Relaxed structures: In0.5Ga0.5As0.5Sb0.5/In0.3125Al0.5Ga0.1875As on InP(001)

Each layer is strained to the substrate's lattice, and an alloy is one quasirandom cell.

A superlattice of the two layers (Al10As36Ga17In21Sb12), relaxed in r2SCAN:
96
Lattice="8.3226 0 0 0 8.3226 0 0 0 35.9755" pbc="T T T"
Ga 4.172 0.007 0.747
Ga 4.12 4.157 0.732
Ga 0.059 4.165 0.752
In 8.307 8.315 0.827
As 2.102 4.146 2.11
As 2.216 8.321 2.208
As 6.103 0.016 2.283
Sb 6.239 4.142 2.272
Ga 6.174 1.978 3.729
In 2.132 2.108 3.724
In 2.187 6.197 3.742
In 6.145 6.335 3.967
Sb 8.224 1.999 5.321
Sb 4.25 2.146 5.477
Sb 0.078 6.293 5.519
As 4.096 6.18 5.554
Ga 4.201 4.251 7.022
In 8.259 4.079 7.117
In 4.113 8.248 7.133
In 0.09 0.069 7.292
Sb 2.201 4.074 8.678
As 2.157 0.068 8.842
Sb 6.1 4.202 8.822
Sb 6.208 8.286 8.939
Ga 2.242 2.013 10.279
Ga 6.083 2.112 10.387
In 2.109 6.282 10.37
Ga 6.206 6.208 10.503
Sb 0.035 2.149 11.713
As 8.25 6.181 11.844
As 4.125 2.046 11.863
As 4.229 6.272 11.95
Ga 4.101 4.141 13.205
Ga 4.186 0.02 13.346
Ga 0.08 4.231 13.275
In 8.273 8.271 13.406
As 2.114 4.222 14.629
Sb 6.227 4.071 14.739
As 2.191 8.26 14.77
As 6.112 0.076 14.903
In 2.085 2.123 16.168
Ga 6.214 2.033 16.37
In 2.192 6.189 16.378
In 6.11 6.267 16.411
Sb 8.29 2.144 17.939
Sb 4.172 2.176 17.954
Sb 8.311 6.187 18.046
As 4.153 6.152 18.105
Ga 8.297 4.142 19.637
Al 4.162 4.228 19.585
In 4.143 8.283 19.596
In 0.016 0.037 19.708
As 6.204 4.079 20.996
As 2.098 4.257 20.973
As 6.209 0.106 21.192
As 2.111 8.226 21.224
In 2.12 2.148 22.549
Ga 6.194 2.14 22.549
Al 2.099 6.179 22.548
In 6.221 6.202 22.554
As 8.224 2.196 23.941
As 0.099 6.13 23.961
As 4.253 2.098 24.076
As 4.061 6.229 24.057
In 0.002 0.009 25.39
Al 4.162 4.168 25.41
Al 8.32 4.158 25.392
Al 4.16 8.32 25.418
As 2.077 4.147 26.747
As 6.245 4.184 26.743
As 2.173 0.009 26.88
As 6.153 8.315 26.873
Al 2.098 2.125 28.156
Ga 6.229 2.136 28.157
Al 2.097 6.194 28.16
Al 6.23 6.202 28.162
As 0.014 2.171 29.488
As 4.15 2.189 29.518
As 4.175 6.133 29.514
As 8.314 6.151 29.484
Ga 0.003 4.161 30.95
In 4.174 0.001 30.97
In 8.318 0 30.963
Al 4.162 4.161 30.971
As 6.239 4.071 32.324
As 2.089 4.255 32.332
As 6.251 0.104 32.535
As 2.081 8.212 32.51
In 2.088 2.116 33.86
Ga 6.239 2.148 33.885
Al 2.095 6.194 33.877
In 6.237 6.186 33.879
As 4.248 2.095 35.348
As 8.239 2.171 35.317
As 0.102 6.15 35.308
As 4.073 6.231 35.359
